Relaxed structures: YOI on SnSe2

In the stack, the two sheets are strained by up to about 3% to share a cell.

The stack (I20O20Se24Sn12Y20), relaxed in r2SCAN+rVV10:
96
Lattice="7.7395 0 0 0 19.7221 0 0 0 26.857" pbc="T T F"
Se 0.001 2.193 7.005
Se 3.87 2.193 7.005
Se 1.935 5.48 7.006
Se 5.804 5.48 7.006
Se 0.001 8.765 7.006
Se 3.871 8.765 7.006
Se 1.934 12.053 7.002
Se 5.804 12.053 7.002
Se 0.001 15.339 7.001
Se 3.871 15.339 7.001
Se 1.934 18.63 7.002
Se 5.804 18.63 7.002
Sn -0.001 -0.001 8.578
Sn 3.869 -0.001 8.578
Sn 1.935 3.286 8.58
Sn 5.805 3.286 8.58
Sn 0 6.574 8.582
Sn 3.87 6.574 8.582
Sn 1.935 9.862 8.578
Sn 5.805 9.862 8.578
Sn 0 13.149 8.578
Sn 3.869 13.149 8.578
Sn 1.936 16.433 8.574
Sn 5.805 16.433 8.574
Se 3.867 10.963 10.149
Se 7.736 10.963 10.149
Se 3.865 17.524 10.142
Se 7.735 17.524 10.142
Se 1.938 1.091 10.16
Se 5.808 1.091 10.16
Se 3.868 4.379 10.157
Se 7.738 4.379 10.157
Se 1.936 7.672 10.163
Se 5.806 7.672 10.163
Se 1.939 14.244 10.156
Se 5.808 14.244 10.156
I 0.307 2.144 13.857
I 4.177 2.144 13.857
I 0.31 6.089 13.86
I 4.18 6.089 13.86
I 0.313 10.023 13.871
I 4.183 10.023 13.871
I 0.305 13.974 13.859
I 4.175 13.974 13.859
I 0.315 17.925 13.881
I 4.185 17.925 13.881
Y 2.245 0.17 15.769
Y 6.115 0.17 15.769
Y 2.245 4.115 15.767
Y 6.115 4.115 15.767
Y 2.245 8.058 15.768
Y 6.115 8.058 15.768
Y 2.245 12.003 15.769
Y 6.115 12.003 15.769
Y 2.245 15.948 15.77
Y 6.115 15.948 15.77
O 0.31 0.171 16.873
O 4.18 0.171 16.873
O 2.244 2.143 16.852
O 6.114 2.143 16.852
O 0.31 4.114 16.872
O 4.18 4.114 16.872
O 2.245 6.086 16.852
O 6.115 6.086 16.852
O 0.31 8.059 16.873
O 4.18 8.059 16.873
O 2.245 10.031 16.853
O 6.115 10.031 16.853
O 0.31 12.004 16.872
O 4.179 12.004 16.872
O 2.245 13.976 16.853
O 6.115 13.976 16.853
O 0.31 15.946 16.873
O 4.18 15.946 16.873
O 2.245 17.92 16.853
O 6.115 17.92 16.853
Y 0.31 2.143 17.957
Y 4.179 2.143 17.957
Y 0.31 6.087 17.957
Y 4.18 6.087 17.957
Y 0.31 10.031 17.957
Y 4.18 10.031 17.957
Y 0.31 13.975 17.958
Y 4.18 13.975 17.958
Y 0.31 17.92 17.957
Y 4.18 17.92 17.957
I 2.245 0.17 19.86
I 6.114 0.17 19.86
I 2.245 4.115 19.86
I 6.115 4.115 19.86
I 2.245 8.059 19.86
I 6.115 8.059 19.86
I 2.245 12.003 19.86
I 6.115 12.003 19.86
I 2.245 15.948 19.86
I 6.114 15.948 19.86
